Relaxed structures: amorphous SiO2/HfO2 with an oxide layer of 75% Mg and 25% Te

Each slab has the added oxide between SiO2 below and HfO2 above. Learned potentials melted, quenched and relaxed it. DFT then relaxed only its middle, for up to 12 steps.

A slab (Hf24Mg6O106Si24Te2), relaxed in r2SCAN:
162
Lattice="10.5 0 0 0 10.5 0 0 0 28" pbc="T T F"
O 7.79 6.24 5.103
O 10.41 6.859 5.093
O 4.939 6.402 5.155
O 6.233 4.165 5.328
O 9.533 4.225 5.433
O 2.525 7.428 5.478
O 0.733 9.463 5.464
O 2.498 0.951 5.643
O 10.414 1.648 5.75
O 7.831 2.153 5.725
Si 6.339 5.727 5.658
Si 9.263 5.832 5.686
Si 0.988 7.881 5.814
O 5.089 1.95 5.887
Si 1.001 0.464 6.091
Si 6.422 2.822 6.196
Si 9.294 2.764 6.159
Si 3.802 6.824 6.27
Si 3.625 1.691 6.555
O 2.949 3.075 7.041
O 4.55 7.909 7.235
O 3.467 5.588 7.303
O 6.349 5.993 7.265
O 9.305 6.053 7.31
O 0.857 7.606 7.416
O 0.977 0.293 7.697
O 1.061 4.887 7.653
O 7.126 8.416 7.74
O 3.947 0.714 7.788
O 9.174 3.035 7.783
O 6.599 3.22 7.783
Si 2.572 4.368 7.916
Si 0.24 6.236 8.046
Si 5.906 7.375 7.97
O 9.079 9.995 8.428
O 6.504 0.295 8.533
Si 7.905 3.385 8.76
Si 7.565 9.588 8.759
Si 4.929 0.406 9.036
Si 0.114 10.302 8.99
O 3.138 4.198 9.378
O 5.276 7.019 9.458
O 0.451 6.397 9.609
O 0.656 8.98 9.735
O 4.429 9.492 9.677
O 7.213 4.592 9.795
Mg 4.81 4.983 9.872
O 0.266 0.926 10.139
O 8.488 2.674 10.129
O 4.956 1.588 10.164
O 7.389 9.231 10.325
Si 1.084 7.627 10.485
Si 4.331 8.049 10.451
O 2.736 7.687 10.61
Si 7.954 3.871 11.165
O 2.664 1.322 11.261
Si 1.079 1.131 11.537
Si 4.181 1.713 11.626
O 4.332 5.71 11.574
O 7.925 7.179 11.718
O 5.348 8.209 11.716
Si 6.963 8.467 11.708
O 9.045 4.923 11.797
O 0.198 7.304 11.81
O 7.033 3.034 12.184
O 0.404 2.39 12.305
O 4.159 3.195 12.278
Si 9.316 6.525 12.278
Mg 7.055 0.996 12.482
O 1.031 10.368 12.546
O 5.064 0.779 12.621
Si 4.15 4.742 12.789
O 7.248 9.464 12.935
O 8.654 0.998 13.631
O 5.553 4.919 13.723
O 2.917 4.963 13.835
O 9.393 6.659 13.85
Hf 9.933 2.416 13.992
O 3.185 8.818 14.261
Mg 4.781 10.265 14.344
O 8.17 3.687 14.361
Hf 1.554 10.06 14.418
Te 6.32 3.407 14.518
O 0.4 4.274 14.578
O 10.266 9.149 14.837
Hf 8.288 9.687 14.787
O 3.19 0.856 14.939
Mg 9.213 5.138 14.859
Si 1.792 5.02 15.017
O 0.514 1.288 15.184
O 6.589 0.418 15.302
O 1.617 6.62 15.433
O 7.613 8.022 15.542
Mg 10.14 7.406 15.808
Hf 3.421 7.685 15.89
O 5.049 6.726 16.015
O 6.294 4.288 16.253
O 2.24 4.314 16.386
O 8.84 5.882 16.51
O 4.596 9.498 16.464
O 8.828 2.277 16.596
O 1.771 9.815 16.631
Hf 6.957 6.495 16.716
O 8.743 10.287 16.844
Hf 3.443 0.792 16.899
Hf 7.107 1.089 17.134
Hf 10.476 1.05 17.168
O 5.061 1.99 17.227
O 1.93 1.897 17.596
O 10.39 7.905 17.744
O 3.258 7.749 17.968
Hf 1.714 3.829 18.246
Hf 5.427 3.784 18.237
Te 8.852 3.8 18.221
O 6.858 7.844 18.165
Hf 1.481 8.779 18.341
Hf 5.118 8.854 18.326
Mg 8.683 8.858 18.345
O 7.185 2.626 18.574
O 10.312 2.572 18.557
O 6.746 5.247 18.627
O 6.674 10.346 18.636
O 3.577 4.565 18.706
O 0.143 5.03 18.734
O 0.114 10.325 18.777
O 3.56 10.291 18.761
O 1.741 3.856 20.378
O 5.239 3.854 20.377
O 8.74 3.855 20.379
O 1.738 9.105 20.379
O 5.24 9.105 20.381
O 8.74 9.105 20.381
O 1.741 1.13 20.573
O 5.243 1.13 20.573
O 8.74 1.129 20.578
O 1.744 6.381 20.571
O 5.24 6.38 20.574
O 8.741 6.378 20.577
Hf 3.491 0.017 20.862
Hf 6.99 0.016 20.867
Hf 10.491 0.016 20.865
Hf 3.491 5.266 20.862
Hf 6.989 5.267 20.862
Hf 10.492 5.266 20.862
Hf 1.742 2.603 21.961
Hf 5.241 2.601 21.961
Hf 8.741 2.601 21.962
Hf 1.742 7.85 21.961
Hf 5.24 7.851 21.963
Hf 8.742 7.851 21.963
O 3.49 3.894 22.334
O 6.987 3.893 22.333
O 10.491 3.893 22.332
O 3.487 9.144 22.333
O 6.99 9.143 22.338
O 10.491 9.141 22.335
O 3.492 1.454 22.387
O 6.99 1.454 22.392
O 10.491 1.454 22.388
O 3.491 6.703 22.39
O 6.989 6.704 22.387
O 10.494 6.701 22.387

A slab (Hf24Mg6O106Si24Te2), relaxed in r2SCAN:
162
Lattice="10.5 0 0 0 10.5 0 0 0 29" pbc="T T F"
O 8.519 3.264 5.534
O 7.074 5.351 5.463
O 4.987 6.878 5.623
O 9.658 9.838 5.655
O 0.181 1.954 5.803
O 0.359 4.674 5.815
O 10.15 7.222 5.826
O 5.812 2.971 5.901
O 3.707 4.437 5.938
O 2.232 6.563 5.893
O 7.643 7.976 5.904
Si 7.146 3.866 6.132
Si 6.57 6.749 6.114
Si 9.993 3.36 6.226
Si 3.713 6.039 6.286
Si 9.18 8.419 6.33
Si 0.732 6.16 6.395
Si 0.029 0.477 6.454
O 3.584 1.677 6.546
Si 4.358 3.107 6.635
O 1.559 10.446 6.663
Si 2.772 0.63 7.505
O 6.54 6.491 7.702
O 9.819 3.483 7.837
O 7.267 3.893 7.756
O 9.779 0.637 7.899
O 3.912 6.239 7.89
O 9.44 8.628 7.949
O 0.684 6.24 8.025
O 3.672 9.899 8.106
O 4.418 3.445 8.205
O 2.139 1.494 8.733
Si 8.556 4.02 8.711
Si 5.299 6.483 8.714
O 8.817 5.601 9.034
Si 9.726 9.904 8.975
Si 10.368 6.118 9.397
O 5.076 7.958 9.383
Si 3.957 9.129 9.579
Si 4.817 3.621 9.737
O 0.66 9.893 9.68
O 5.309 5.233 9.816
O 8.644 3.181 10.087
O 8.568 10.22 10.054
O 5.958 2.615 10.213
O 10.459 7.525 10.166
Mg 7.505 1.433 10.287
Si 2.207 2.029 10.256
O 2.62 8.453 10.304
O 0.658 2.397 10.54
O 3.359 3.192 10.451
O 0.642 5.161 10.456
Si 1.035 8.66 10.674
O 4.608 10.186 10.667
Si 9.781 2.774 11.274
O 2.48 0.88 11.385
O 8.885 1.588 11.862
Si 3.866 0.285 12.03
Mg 9.429 10.263 11.966
Si 0.801 5.012 12.094
O 0.414 8.992 12.117
O 10.161 3.867 12.378
O 2.271 4.593 12.603
O 4.498 1.608 12.767
O 0.473 6.282 13.03
Te 6.471 2.442 13.068
O 3.795 9.6 13.105
Mg 9.744 7.778 13.32
O 7.742 4.049 13.424
O 8.458 9.394 13.447
Mg 3.469 3.3 13.47
O 5.352 3.621 14.025
Mg 2.16 6.005 14.174
O 1.712 10.452 14.18
O 8.511 6.5 14.349
O 7.023 1.161 14.36
Te 6.893 5.457 14.356
O 9.635 0.895 14.458
Si 2.924 9.346 14.513
Si 8.234 0.018 14.617
O 2.501 7.812 14.557
Si 0.6 0.628 15.128
O 2.831 4.238 15.14
O 1.19 2.116 15.491
Mg 9.296 5.556 15.889
O 3.69 9.842 15.857
Si 1.678 3.552 16.017
O 7.431 4.832 16.047
O 7.829 9.908 16.04
O 0.453 4.635 16.113
O 0.288 10.043 16.253
O 2.146 3.464 17.608
O 5.569 0.828 17.828
O 9.284 6.169 17.771
O 5.621 8.796 17.776
O 2.175 0.803 17.938
O 5.537 3.543 17.901
O 5.542 6.032 17.933
O 2.129 8.764 17.911
Hf 3.869 9.908 17.863
Hf 7.208 10.136 17.944
O 9.072 3.616 17.98
O 2.145 5.942 18.04
O 9.131 0.587 18.123
Hf 7.228 4.627 18.207
Hf 0.55 10.095 18.189
Hf 0.352 4.737 18.299
Hf 3.898 4.79 18.311
O 7.611 8.514 19.188
Hf 5.651 7.466 19.337
Hf 5.555 2.077 19.425
Hf 9.081 2.102 19.438
Hf 2.149 7.426 19.406
O 0.176 8.479 19.39
Hf 2.166 2.068 19.473
Hf 9.113 7.249 19.486
O 0.442 3.233 19.612
O 3.912 8.502 19.559
O 7.305 3.224 19.673
O 3.777 3.33 19.675
O 7.261 0.731 19.848
O 7.385 5.968 19.831
O 0.448 0.758 19.931
O 3.879 0.756 19.875
O 0.334 5.969 19.926
O 3.901 6.016 19.91
O 2.114 1.897 21.558
O 5.619 1.894 21.557
O 9.116 1.897 21.561
O 2.113 7.148 21.559
O 5.618 7.144 21.555
O 9.119 7.145 21.555
O 5.617 4.617 21.747
O 2.117 4.618 21.754
O 9.118 4.617 21.756
O 2.116 9.87 21.756
O 5.618 9.866 21.75
O 9.116 9.868 21.751
Hf 0.365 0.484 22.043
Hf 3.867 0.481 22.04
Hf 7.367 0.483 22.041
Hf 0.367 5.733 22.043
Hf 3.867 5.732 22.039
Hf 7.367 5.731 22.037
Hf 2.117 3.145 23.143
Hf 5.617 3.146 23.14
Hf 9.116 3.146 23.147
Hf 2.116 8.396 23.144
Hf 5.617 8.394 23.14
Hf 9.116 8.395 23.141
O 3.866 1.849 23.512
O 0.366 1.851 23.518
O 7.367 1.851 23.517
O 0.364 7.101 23.517
O 3.869 7.098 23.513
O 7.368 7.1 23.51
O 0.367 4.294 23.57
O 3.868 4.291 23.566
O 7.363 4.294 23.567
O 0.364 9.543 23.568
O 3.868 9.54 23.567
O 7.365 9.542 23.568

A slab (Hf24Mg6O106Si24Te2), relaxed in r2SCAN:
162
Lattice="10.5 0 0 0 10.5 0 0 0 29" pbc="T T F"
O 1.726 0.815 5.487
O 8.563 4.352 5.541
O 8.873 7.211 5.62
O 9.904 9.843 5.609
O 4.494 1.259 5.686
O 7.326 1.817 5.811
O 9.898 2.016 5.846
O 2.766 3.223 5.868
Si 0.227 0.651 6.149
O 5.592 3.574 6.093
O 6.58 5.995 6.15
Si 2.967 1.622 6.179
Si 8.563 2.838 6.227
Si 8.208 5.837 6.197
Si 5.797 2.002 6.354
O 1.761 5.754 6.373
Si 9.53 8.482 6.436
Si 2.728 4.519 6.822
Si 5.654 4.928 6.958
O 0.451 7.987 6.99
O 4.114 5.325 7.083
Si 1.43 6.865 7.524
O 8.553 8.902 7.649
O 0.432 0.506 7.765
O 2.876 1.287 7.774
O 8.455 3.114 7.84
O 8.64 5.703 7.768
O 5.712 1.647 7.925
O 2.188 3.916 8.237
O 2.737 7.598 8.155
O 6.353 4.644 8.404
Si 7.969 4.474 8.614
Si 1.719 0.686 8.749
O 0.811 6.047 8.776
Si 8.082 9.222 9.147
O 6.681 10.021 9.067
Si 5.991 0.937 9.29
O 2.446 9.909 9.327
Si 1.571 4.787 9.497
Si 2.405 8.346 9.597
O 1.332 1.668 9.95
O 9.368 9.893 9.902
O 4.608 0.986 10.196
O 8.41 4.307 10.151
O 7.678 8.034 10.231
O 6.759 1.971 10.336
O 0.921 8.187 10.288
O 0.476 4.247 10.536
O 2.85 5.093 10.451
O 3.53 7.885 10.603
Si 10.372 9.193 11.007
Si 5.353 2.06 11.192
Si 9.562 3.843 11.223
O 4.773 3.525 11.377
Si 0.809 1.484 11.47
O 9.875 2.262 11.578
Si 3.794 4.789 11.72
O 0.597 10.411 11.784
Si 7.87 8.158 11.879
O 4.631 6.128 12.095
O 9.489 8.372 12.083
Si 3.868 7.618 12.158
O 2.008 1.973 12.449
O 7.251 9.648 12.402
O 4.802 8.924 12.489
O 5.559 1.227 12.581
O 9.17 4.522 12.628
O 7.35 7.002 12.798
Si 5.784 10.087 12.917
O 2.967 4.361 13.07
O 2.703 7.506 13.193
Mg 7.377 5.194 13.437
Si 2.356 2.91 13.741
O 6.006 4.059 14.171
Mg 10.287 4.593 14.235
Mg 5.658 2.178 14.448
O 1.034 3.241 14.537
O 5.625 10.393 14.504
O 3.65 2.509 14.641
Mg 4.264 4.527 14.787
O 0.557 6.389 14.91
Mg 2.429 7.258 15.035
O 8.554 5.489 15.149
Te 8.343 0.094 15.407
Te 9.447 7.077 15.526
O 7.321 1.658 15.696
O 3.23 5.68 15.939
O 3.118 8.949 15.9
O 7.328 9.095 15.994
Hf 5.022 9.596 16.262
O 9.098 0.357 17.12
O 9.616 6.522 17.337
O 4.778 8.068 17.479
O 3.942 0.264 17.561
O 1.34 3.517 17.727
O 3.847 3.452 17.656
O 9.066 3.555 17.712
Hf 2.63 5.174 17.742
O 1.421 0.1 17.826
O 6.442 0.143 17.761
O 6.564 3.657 17.752
O 1.712 7.146 17.778
O 7.038 7.036 17.919
Hf 7.762 1.946 17.964
Hf 2.689 8.928 17.992
Hf 2.609 1.873 18.131
Hf 7.91 5.261 18.132
Mg 7.674 8.933 18.075
O 9.425 8.799 18.95
O 4.153 5.569 19.025
Hf 10.467 0.004 19.234
Hf 10.46 3.575 19.226
Hf 5.178 3.657 19.226
Hf 0.139 7.077 19.2
Hf 5.44 7.22 19.216
O 9.283 1.675 19.334
Hf 5.183 0.121 19.353
O 9.325 5.393 19.536
O 4.011 1.859 19.585
O 1.348 5.313 19.621
O 3.973 8.949 19.581
O 1.315 1.886 19.72
O 6.574 1.914 19.676
O 6.575 5.303 19.742
O 1.313 8.829 19.722
O 6.575 8.936 19.761
O 0.181 0.115 21.37
O 5.43 0.116 21.376
O 0.184 3.615 21.369
O 5.434 3.615 21.375
O 0.182 7.116 21.371
O 5.431 7.117 21.376
O 2.709 0.116 21.57
O 7.958 0.117 21.573
O 2.712 3.616 21.569
O 7.961 3.617 21.573
O 2.71 7.115 21.57
O 7.959 7.119 21.574
Hf 1.598 1.866 21.854
Hf 6.848 1.867 21.861
Hf 1.599 5.364 21.854
Hf 6.849 5.367 21.86
Hf 1.597 8.866 21.854
Hf 6.846 8.867 21.863
Hf 4.181 0.115 22.96
Hf 9.434 0.116 22.957
Hf 4.184 3.615 22.96
Hf 9.436 3.616 22.957
Hf 4.182 7.114 22.96
Hf 9.435 7.116 22.957
O 0.229 1.867 23.325
O 5.478 1.865 23.333
O 0.23 5.364 23.325
O 5.479 5.365 23.33
O 0.23 8.866 23.328
O 5.477 8.866 23.335
O 3.037 1.867 23.383
O 8.289 1.867 23.386
O 3.038 5.366 23.384
O 8.291 5.368 23.385
O 3.037 8.866 23.382
O 8.29 8.868 23.386

A slab (Hf24Mg6O106Si24Te2), relaxed in r2SCAN:
162
Lattice="10.5 0 0 0 10.5 0 0 0 28" pbc="T T F"
O 9.453 1.031 5.023
O 2.692 1.472 5.035
O 0.976 9.902 5.015
O 9.105 8.671 5.222
O 3.424 9.337 5.208
O 3.265 4.152 5.258
O 4.354 6.725 5.281
O 8.498 3.562 5.404
Si 9.963 10.041 5.534
Si 2.359 10.477 5.63
O 0.69 3.065 5.653
O 5.934 4.643 5.693
O 8.193 6.123 5.748
Si 9.647 2.476 5.818
Si 2.338 2.895 5.785
Si 4.397 5.188 5.896
Si 4.208 8.184 6.028
Si 7.524 4.675 6.133
O 5.645 8.907 6.307
Si 8.807 7.499 6.355
O 10.143 7.243 7.218
O 9.979 10.101 7.157
O 2.252 0.192 7.262
O 2.799 2.696 7.342
O 9.347 2.107 7.381
O 3.351 7.867 7.381
O 7.481 0.161 7.508
O 3.961 5.355 7.464
O 7.769 8.031 7.462
Si 6.704 9.219 7.492
O 7.533 4.379 7.719
Si 9.003 0.622 7.938
Si 2.952 1.328 8.207
Si 3.072 6.487 8.217
O 1.5 6.109 8.35
O 4.458 0.77 8.47
Si 10.481 6.521 8.616
O 9.621 5.212 8.908
O 6.045 9.337 8.972
Si 8.18 4.533 9.198
O 9.351 0.749 9.512
O 2.095 1.27 9.52
O 3.53 6.657 9.737
Si 5.224 0.023 9.751
O 4.715 3.768 9.945
O 8.553 3.186 10.041
Mg 5.15 5.603 10.027
O 10.302 7.44 9.956
O 7.156 5.418 10.051
O 5.7 1.341 10.595
Si 9.509 1.996 10.558
O 0.506 2.496 10.972
O 4.729 9.59 10.992
Si 1.908 1.629 11.066
Si 4.814 2.677 11.065
Mg 2.358 6.88 11.339
O 9.017 9.225 11.43
Si 9.833 7.796 11.482
O 3.297 2.257 11.588
O 5.465 6.958 11.573
O 1.645 0.286 11.898
Mg 7.134 6.006 11.867
O 8.945 1.428 11.988
Si 4.819 8.362 12.067
O 2.138 5.205 12.199
O 8.881 6.766 12.281
O 0.746 7.92 12.264
O 5.53 3.239 12.414
O 3.248 8.244 12.466
Te 8.581 10.352 12.925
Hf 1.668 9.451 13.31
O 7.345 4.771 13.415
O 5.716 8.732 13.412
Si 6.524 3.403 13.671
Si 1.957 4.89 13.701
O 10.154 9.974 13.832
O 7.272 2.051 14.107
Mg 8.721 5.972 14.077
O 0.404 5.181 14.264
O 2.275 3.381 14.366
O 2.044 0.682 14.684
O 2.98 5.694 14.75
O 5.5 3.539 15.029
O 2.489 8.661 15.013
O 7.57 7.212 15.325
Hf 6.038 8.716 15.335
Mg 6.054 1.299 15.398
O 4.752 10.365 15.519
Si 1.679 2.022 15.55
O 0.204 2.842 15.662
Si 0.029 4.466 15.695
Hf 3.785 4.098 15.765
O 7.407 10.149 15.762
O 9.03 5.074 15.852
Mg 2.926 7.066 16.245
Hf 2.93 10.067 16.345
O 3.081 2.371 16.401
O 4.671 8.036 16.767
O 0.992 4.987 16.893
O 1.257 0.947 16.952
Hf 8.007 6.47 17.118
O 3.846 5.355 17.337
O 6.268 1.462 17.392
O 1.972 8.441 17.41
O 6.555 5.068 17.476
Te 7.711 3.23 17.56
O 7.091 8.325 17.694
Hf 7.828 10.343 17.688
O 8.85 1.686 18.11
O 9.702 6.94 18.08
O 9.66 9.823 18.199
O 4.049 10.265 18.304
O 8.935 4.475 18.363
Hf 0.318 1.225 18.648
Hf 5.282 8.526 18.644
Hf 0.578 8.386 18.718
Hf 0.313 5.017 18.776
O 4.12 3.082 18.934
Hf 5.042 4.851 18.86
Hf 5.003 1.38 18.998
O 0.933 3.123 19.198
O 6.67 3.196 19.223
O 6.485 10.189 19.286
O 1.418 6.595 19.355
O 5.62 6.716 19.386
O 1.364 10.202 19.38
O 3.072 1.417 20.92
O 8.323 1.416 20.922
O 3.072 4.91 20.918
O 8.321 4.913 20.923
O 3.07 8.416 20.916
O 8.319 8.414 20.921
O 0.544 1.419 21.117
O 5.794 1.412 21.11
O 0.542 4.915 21.114
O 5.793 4.908 21.115
O 0.542 8.416 21.116
O 5.792 8.41 21.112
Hf 1.661 3.167 21.404
Hf 6.911 3.161 21.403
Hf 1.656 6.664 21.4
Hf 6.907 6.66 21.404
Hf 1.658 10.167 21.402
Hf 6.909 10.162 21.403
Hf 4.326 1.41 22.504
Hf 9.575 1.416 22.507
Hf 4.323 4.908 22.504
Hf 9.574 4.913 22.507
Hf 4.321 8.41 22.501
Hf 9.571 8.414 22.506
O 0.223 3.167 22.933
O 3.031 3.165 22.88
O 5.473 3.157 22.929
O 8.28 3.164 22.88
O 0.219 6.663 22.929
O 3.027 6.665 22.871
O 5.468 6.659 22.928
O 8.276 6.667 22.878
O 0.219 10.166 22.928
O 3.028 10.162 22.875
O 5.47 10.161 22.925
O 8.277 10.164 22.878

A slab (Hf24Mg6O106Si24Te2), relaxed in r2SCAN:
162
Lattice="10.5 0 0 0 10.5 0 0 0 29" pbc="T T F"
O 9.097 1.572 5.39
O 8.231 4.339 5.479
O 7.171 6.848 5.48
O 8.261 9.441 5.536
O 0.413 10.182 5.779
Si 9.341 0.075 6.041
O 3.192 10.084 6.131
Si 8.939 3.014 6.182
O 5.529 4.785 6.15
Si 7.1 5.345 6.16
Si 7.196 8.347 6.168
O 5.653 8.899 6.186
O 5.599 0.946 6.364
O 2.897 3.779 6.603
O 10.487 3.394 6.693
Si 4.717 10.113 6.751
Si 1.708 10.411 6.763
O 1.726 1.472 7.201
O 7.702 2.66 7.205
Si 4.393 4.19 7.209
Si 1.526 3.075 7.267
Si 6.295 1.896 7.502
O 9.164 0.213 7.659
O 7.541 5.536 7.72
O 7.702 8.119 7.697
O 5.116 2.912 7.905
O 1.435 9.415 8.019
O 4.138 5.215 8.442
O 4.487 10.1 8.36
O 6.744 0.899 8.694
Si 7.386 6.855 8.664
O 1.603 3.578 8.8
Si 8.28 0.438 8.979
O 5.848 6.997 9.163
O 8.967 1.78 9.556
Si 4.805 5.895 9.732
Si 1.525 9.646 9.685
O 1.191 0.708 10.006
O 8.278 6.651 9.979
Si 4.42 10.058 9.961
O 8.258 9.821 10.114
Si 1.022 4.101 10.189
O 3.014 9.287 10.209
O 9.923 4.017 10.349
O 1.496 5.592 10.509
O 3.751 6.815 10.516
O 4.262 1.005 10.657
O 0.544 8.809 10.714
O 5.715 9.395 10.686
O 5.232 4.73 10.813
Si 9.105 2.705 10.851
O 1.71 3.078 11.227
Si 7.194 9.618 11.316
Si 1.195 1.553 11.403
Si 2.611 6.23 11.469
Si 8.329 6.822 11.597
O 7.862 2.948 11.77
O 10.123 1.739 11.854
O 9.896 6.818 11.96
O 7.645 8.238 11.988
Si 3.892 1.184 12.244
Si 0.48 8.005 12.151
Si 4.647 4.268 12.282
O 2.272 0.917 12.404
O 1.988 7.397 12.379
O 4.292 2.729 12.509
O 3.287 5.189 12.513
O 7.479 5.863 12.547
O 7.27 0.088 12.617
Mg 8.298 1.702 13.108
O 4.599 0.131 13.203
O 5.525 4.68 13.555
O 0.125 8.656 13.591
O 5.367 7.339 13.702
Si 6.441 6.001 13.824
Hf 5.918 9.302 14.079
Mg 3.489 6.929 14.45
O 9.428 1.21 14.6
Mg 9.292 9.741 14.551
O 1.742 5.995 14.833
O 7.628 8.917 14.896
O 1.704 0.801 15.081
O 0.867 3.328 15.059
O 7.086 5.999 15.241
O 2.604 8.517 15.285
Hf 0.785 7.624 15.532
O 5.018 9.751 15.722
Te 0.278 1.746 15.838
Hf 2.433 4.394 15.9
O 3.977 5.833 16.056
Hf 3.038 10.233 16.139
Mg 7.989 7.388 16.168
O 10.162 9.25 16.215
O 3.768 2.93 16.28
O 9.819 6.475 16.321
O 1.511 4.545 17.627
Te 5.093 6.34 17.615
O 6.693 7.805 17.586
O 1.641 0.015 17.674
O 6.559 0.876 17.68
Hf 5.088 2.337 17.677
O 1.335 7.622 17.688
O 4.049 0.478 17.779
O 6.27 3.924 17.756
O 4.115 7.989 17.81
Mg 5.549 9.501 17.789
Hf 10.391 6.02 18.219
Hf 10.444 9.335 18.243
O 9.3 0.333 18.708
O 9.126 4.606 18.692
O 9.35 7.681 18.799
O 3.665 5.826 19.084
O 3.809 2.626 19.204
Hf 2.677 0.611 19.386
Hf 7.528 0.642 19.396
Hf 7.359 4.259 19.375
Hf 2.691 7.757 19.38
Hf 2.403 4.089 19.466
Mg 7.489 7.701 19.496
O 3.647 9.443 19.813
O 6.591 9.466 19.793
O 1.353 2.397 19.867
O 6.635 2.407 19.908
O 1.191 5.921 19.878
O 6.555 5.969 19.869
O 1.156 9.343 19.887
O 2.437 0.671 21.534
O 7.689 0.679 21.541
O 2.439 4.175 21.535
O 7.689 4.169 21.541
O 2.438 7.673 21.539
O 7.688 7.673 21.54
O 5.161 0.675 21.73
O 10.41 0.673 21.73
O 5.161 4.173 21.733
O 10.411 4.175 21.732
O 5.162 7.673 21.734
O 10.41 7.674 21.733
Hf 1.025 2.424 22.016
Hf 6.278 2.424 22.026
Hf 1.026 5.925 22.021
Hf 6.275 5.922 22.023
Hf 1.026 9.424 22.02
Hf 6.276 9.425 22.021
Hf 3.689 0.672 23.119
Hf 8.941 0.673 23.124
Hf 3.689 4.171 23.122
Hf 8.941 4.172 23.125
Hf 3.69 7.672 23.123
Hf 8.94 7.673 23.124
O 2.395 2.424 23.489
O 4.836 2.421 23.548
O 7.646 2.426 23.503
O 10.089 2.422 23.545
O 2.395 5.924 23.497
O 4.837 5.922 23.548
O 7.646 5.925 23.496
O 10.088 5.923 23.547
O 2.395 9.427 23.494
O 4.836 9.423 23.545
O 7.646 9.427 23.494
O 10.088 9.424 23.547

A slab (Hf24Mg6O106Si24Te2), relaxed in r2SCAN:
162
Lattice="10.5 0 0 0 10.5 0 0 0 29" pbc="T T F"
O 8.393 4.509 5.309
O 8.244 7.063 5.299
O 7.973 9.884 5.383
O 0.347 5.81 5.52
O 7.394 2.097 5.651
O 5.726 4.216 5.784
O 3.001 4.612 5.813
Si 9.213 5.822 5.835
O 9.852 1.128 5.987
Si 7.237 3.66 6.088
Si 8.273 8.459 6.14
Si 8.248 0.815 6.16
O 0.649 3.451 6.231
Si 1.443 4.853 6.323
O 4.195 2.248 6.42
Si 4.308 3.884 6.507
O 9.821 8.393 6.577
Si 0.405 1.994 6.867
O 1.873 1.411 7.118
O 1.326 9.439 7.387
Si 3.43 1.327 7.508
O 9.158 5.789 7.462
O 7.431 8.527 7.556
O 3.8 10.243 7.612
O 7.784 0.582 7.713
O 7.485 3.846 7.7
O 1.698 5.361 7.854
Si 0.031 8.687 7.98
O 4.382 4.26 8.111
O 3.086 7.684 8.174
Si 2.68 9.255 8.235
O 10.147 2.132 8.263
Si 8.338 4.94 8.558
Si 7.905 9.722 8.594
Si 1.965 6.646 8.793
O 0.535 7.417 8.85
O 9.495 9.501 8.924
O 3.798 1.893 8.98
Si 4.399 3.357 9.497
O 7.725 6.1 9.507
O 9.269 4.098 9.569
Si 10.068 2.713 9.752
O 2.136 9.545 9.777
O 7.016 9.614 9.966
O 5.889 3.402 10.217
O 2.189 6.193 10.281
O 0.961 3.031 10.478
O 9.263 1.621 10.616
O 3.394 3.88 10.645
Si 8.363 6.238 11.012
O 9.968 6.288 11.136
Si 2.042 9.221 11.376
Si 2.042 3.629 11.53
Si 1.05 6.343 11.455
Si 7.229 9.158 11.53
O 7.792 7.646 11.597
Si 6.671 3.743 11.657
O 7.833 4.888 11.71
O 3.615 9.131 11.715
O 1.342 7.855 11.947
Si 8.617 1.343 12.065
O 1.177 10.376 12.144
O 7.346 2.34 12.181
O 8.201 10.278 12.162
O 1.443 4.984 12.253
O 2.4 2.586 12.703
O 5.628 4.321 12.7
O 6.024 9.136 12.681
Si 4.388 9.134 13.126
O 9.71 1.536 13.265
Te 4.212 2.679 13.651
Mg 5.201 5.941 13.813
Te 0.598 0.347 13.939
O 4.14 7.728 13.915
O 3.995 10.495 13.88
O 3.811 4.485 14.172
O 10.066 9.418 14.41
O 6.911 6.793 14.699
Mg 6.852 8.806 14.767
O 5.664 1.791 15.217
O 3.189 2.39 15.338
O 5.243 9.148 15.835
Hf 4.221 0.507 15.924
O 2.33 6.102 15.934
O 4.935 6.024 15.982
O 2.582 9.485 15.951
Hf 3.608 7.762 16.113
Hf 3.511 4.424 16.183
Si 6.634 6.142 16.18
O 7.661 9.975 16.197
Mg 9.445 9.201 16.378
Mg 7.131 1.436 16.527
O 6.986 4.633 16.562
O 0.031 0.183 17.06
O 10.316 4.395 17.145
O 7.182 7.224 17.286
O 10.017 7.484 17.298
Hf 0.886 6.016 17.476
O 5.536 0.552 17.605
O 2.931 0.927 17.583
O 4.674 3.809 17.665
O 2.254 4.342 17.84
O 4.72 7.865 17.839
Hf 1.637 9.783 17.834
O 2.216 7.774 17.918
Hf 6.421 9.129 17.85
O 8.104 2.48 18.149
Mg 1.78 2.423 18.177
Hf 6.557 4.011 18.504
Mg 9.482 0.631 18.824
O 8.217 9.129 18.78
Hf 9.618 3.819 18.908
O 8.12 5.198 18.895
Hf 8.843 7.142 19.078
Hf 4.319 0.913 19.293
O 0.258 2.189 19.304
O 0.104 5.748 19.407
O 0.313 9.743 19.406
Hf 3.64 4.437 19.461
O 5.417 5.496 19.499
Hf 3.722 7.952 19.508
O 2.922 9.766 19.519
O 5.724 2.414 19.644
O 3.048 2.46 19.669
O 5.489 9.423 19.756
O 2.681 6.191 20.067
O 7.66 6.87 20.723
O 10.018 7.691 20.89
O 9.561 3.679 21.097
O 4.4 4.099 21.245
Hf 0.325 9.629 21.32
O 4.418 0.72 21.405
O 7.031 0.718 21.354
O 9.738 0.822 21.383
O 6.929 4.165 21.364
O 4.468 7.569 21.369
O 1.646 4.192 21.588
Hf 0.977 6.188 21.571
Hf 5.908 2.446 21.741
Hf 0.576 2.39 21.848
Hf 6.014 5.979 21.771
O 1.718 0.533 21.913
O 1.74 8.137 22.118
Hf 5.815 9.659 22.084
Hf 8.589 7.401 22.442
O 6.613 7.928 22.573
Hf 8.5 4.093 22.766
O 9.893 5.825 22.779
Hf 8.368 0.779 22.919
Hf 3.194 4.195 22.89
O 9.328 9.3 22.881
Hf 3.434 7.542 23.028
Hf 3.293 0.915 23.052
O 7.262 2.532 23.249
O 4.541 2.516 23.281
O 4.619 5.807 23.29
O 7.463 5.767 23.268
O 2.165 5.95 23.332
O 9.737 2.449 23.401
O 2.063 2.525 23.453
O 3.995 9.497 23.476
O 6.752 10.336 23.659
